Relaxed structures: Mg6SnO8

Biaxial strain was applied to Mg6SnO8 in the (001) plane. Positive strain is tensile. Indices refer to the conventional cell of the ordered crystal (Fm-3m). The atoms and the rest of the lattice relaxed, so that the only stress is the imposed one.

Mg6SnO8 (Fm-3m), relaxed in HSE06 (VASP):
{"group": "Fm-3m", "cell": {"a": 8.529}, "sites": [["Mg", "24d", 0, 0.25, 0.25], ["O", "8c", 0.25, 0.25, 0.25], ["O", "24e", 0, 0, 0.2387], ["Sn", "4a", 0, 0, 0]]}

Mg6SnO8 (Fm-3m), relaxed in PBEsol (VASP):
{"group": "Fm-3m", "cell": {"a": 8.545}, "sites": [["Mg", "24d", 0, 0.25, 0.25], ["O", "8c", 0.25, 0.25, 0.25], ["O", "24e", 0, 0, 0.2402], ["Sn", "4a", 0, 0, 0]]}

Mg6SnO8 (Fm-3m), -1.5% biaxial strain in the (001) plane, relaxed in HSE06 (VASP):
{"group": "I4/mmm", "cell": {"a": 5.94, "c": 8.632}, "sites": [["Mg", "4c", 0, 0.5, 0], ["Mg", "8f", 0.25, 0.25, 0.25], ["O", "4d", 0, 0.5, 0.25], ["O", "4e", 0, 0, 0.2366], ["O", "8h", 0.2411, 0.2411, 0], ["Sn", "2a", 0, 0, 0]]}

Mg6SnO8 (Fm-3m), -1.5% biaxial strain in the (001) plane, relaxed in PBEsol (VASP):
{"group": "I4/mmm", "cell": {"a": 5.952, "c": 8.646}, "sites": [["Mg", "4c", 0, 0.5, 0], ["Mg", "8f", 0.25, 0.25, 0.25], ["O", "4d", 0, 0.5, 0.25], ["O", "4e", 0, 0, 0.2381], ["O", "8h", 0.2426, 0.2426, 0], ["Sn", "2a", 0, 0, 0]]}

Mg6SnO8 (Fm-3m), -1.5% biaxial strain in the (001) plane, relaxed in r2SCAN (VASP):
{"group": "I4/mmm", "cell": {"a": 5.936, "c": 8.622}, "sites": [["Mg", "4c", 0, 0.5, 0], ["Mg", "8f", 0.25, 0.25, 0.25], ["O", "4d", 0, 0.5, 0.25], ["O", "4e", 0, 0, 0.2377], ["O", "8h", 0.2422, 0.2422, 0], ["Sn", "2a", 0, 0, 0]]}

Mg6SnO8 (Fm-3m), -0.75% biaxial strain in the (001) plane, relaxed in HSE06 (VASP):
{"group": "I4/mmm", "cell": {"a": 5.986, "c": 8.579}, "sites": [["Mg", "4c", 0, 0.5, 0], ["Mg", "8f", 0.25, 0.25, 0.25], ["O", "4d", 0, 0.5, 0.25], ["O", "4e", 0, 0, 0.2377], ["O", "8h", 0.2399, 0.2399, 0], ["Sn", "2a", 0, 0, 0]]}

Mg6SnO8 (Fm-3m), -0.75% biaxial strain in the (001) plane, relaxed in PBEsol (VASP):
{"group": "I4/mmm", "cell": {"a": 5.997, "c": 8.594}, "sites": [["Mg", "4c", 0, 0.5, 0], ["Mg", "8f", 0.25, 0.25, 0.25], ["O", "4d", 0, 0.5, 0.25], ["O", "4e", 0, 0, 0.2392], ["O", "8h", 0.2414, 0.2414, 0], ["Sn", "2a", 0, 0, 0]]}

Mg6SnO8 (Fm-3m), -0.75% biaxial strain in the (001) plane, relaxed in r2SCAN (VASP):
{"group": "I4/mmm", "cell": {"a": 5.981, "c": 8.571}, "sites": [["Mg", "4c", 0, 0.5, 0], ["Mg", "8f", 0.25, 0.25, 0.25], ["O", "4d", 0, 0.5, 0.25], ["O", "4e", 0, 0, 0.2387], ["O", "8h", 0.2409, 0.2409, 0], ["Sn", "2a", 0, 0, 0]]}

Mg6SnO8 (Fm-3m), +0.75% biaxial strain in the (001) plane, relaxed in HSE06 (VASP):
{"group": "I4/mmm", "cell": {"a": 6.076, "c": 8.48}, "sites": [["Mg", "4c", 0, 0.5, 0], ["Mg", "8f", 0.25, 0.25, 0.25], ["O", "4d", 0, 0.5, 0.25], ["O", "4e", 0, 0, 0.2397], ["O", "8h", 0.2375, 0.2375, 0], ["Sn", "2a", 0, 0, 0]]}

Mg6SnO8 (Fm-3m), +0.75% biaxial strain in the (001) plane, relaxed in PBEsol (VASP):
{"group": "I4/mmm", "cell": {"a": 6.088, "c": 8.498}, "sites": [["Mg", "4c", 0, 0.5, 0], ["Mg", "8f", 0.25, 0.25, 0.25], ["O", "4d", 0, 0.5, 0.25], ["O", "4e", 0, 0, 0.2411], ["O", "8h", 0.239, 0.239, 0], ["Sn", "2a", 0, 0, 0]]}

Mg6SnO8 (Fm-3m), +0.75% biaxial strain in the (001) plane, relaxed in r2SCAN (VASP):
{"group": "I4/mmm", "cell": {"a": 6.072, "c": 8.476}, "sites": [["Mg", "4c", 0, 0.5, 0], ["Mg", "8f", 0.25, 0.25, 0.25], ["O", "4d", 0, 0.5, 0.25], ["O", "4e", 0, 0, 0.2407], ["O", "8h", 0.2385, 0.2385, 0], ["Sn", "2a", 0, 0, 0]]}

Mg6SnO8 (Fm-3m), +1.5% biaxial strain in the (001) plane, relaxed in HSE06 (VASP):
{"group": "I4/mmm", "cell": {"a": 6.121, "c": 8.432}, "sites": [["Mg", "4c", 0, 0.5, 0], ["Mg", "8f", 0.25, 0.25, 0.25], ["O", "4d", 0, 0.5, 0.25], ["O", "4e", 0, 0, 0.2407], ["O", "8h", 0.2363, 0.2363, 0], ["Sn", "2a", 0, 0, 0]]}

Mg6SnO8 (Fm-3m), +1.5% biaxial strain in the (001) plane, relaxed in PBEsol (VASP):
{"group": "I4/mmm", "cell": {"a": 6.133, "c": 8.453}, "sites": [["Mg", "4c", 0, 0.5, 0], ["Mg", "8f", 0.25, 0.25, 0.25], ["O", "4d", 0, 0.5, 0.25], ["O", "4e", 0, 0, 0.2421], ["O", "8h", 0.2378, 0.2378, 0], ["Sn", "2a", 0, 0, 0]]}

Mg6SnO8 (Fm-3m), +1.5% biaxial strain in the (001) plane, relaxed in r2SCAN (VASP):
{"group": "I4/mmm", "cell": {"a": 6.117, "c": 8.431}, "sites": [["Mg", "4c", 0, 0.5, 0], ["Mg", "8f", 0.25, 0.25, 0.25], ["O", "4d", 0, 0.5, 0.25], ["O", "4e", 0, 0, 0.2417], ["O", "8h", 0.2374, 0.2374, 0], ["Sn", "2a", 0, 0, 0]]}

Mg6SnO8 (Fm-3m), +1.5% biaxial strain in the (001) plane, other dimensions held, relaxed in HSE06 (VASP):
{"group": "I4/mmm", "cell": {"a": 6.121, "c": 8.529}, "sites": [["Mg", "4c", 0, 0.5, 0], ["Mg", "8f", 0.25, 0.25, 0.25], ["O", "4d", 0, 0.5, 0.25], ["O", "4e", 0, 0, 0.2388], ["O", "8h", 0.2364, 0.2364, 0], ["Sn", "2a", 0, 0, 0]]}

Mg6SnO8 (Fm-3m), +1.5% biaxial strain in the (001) plane, other dimensions held, relaxed in PBEsol (VASP):
{"group": "I4/mmm", "cell": {"a": 6.133, "c": 8.545}, "sites": [["Mg", "4c", 0, 0.5, 0], ["Mg", "8f", 0.25, 0.25, 0.25], ["O", "4d", 0, 0.5, 0.25], ["O", "4e", 0, 0, 0.2403], ["O", "8h", 0.2378, 0.2378, 0], ["Sn", "2a", 0, 0, 0]]}

Mg6SnO8 (Fm-3m), +1.5% biaxial strain in the (001) plane, other dimensions held, relaxed in r2SCAN (VASP):
{"group": "I4/mmm", "cell": {"a": 6.117, "c": 8.523}, "sites": [["Mg", "4c", 0, 0.5, 0], ["Mg", "8f", 0.25, 0.25, 0.25], ["O", "4d", 0, 0.5, 0.25], ["O", "4e", 0, 0, 0.2399], ["O", "8h", 0.2374, 0.2374, 0], ["Sn", "2a", 0, 0, 0]]}
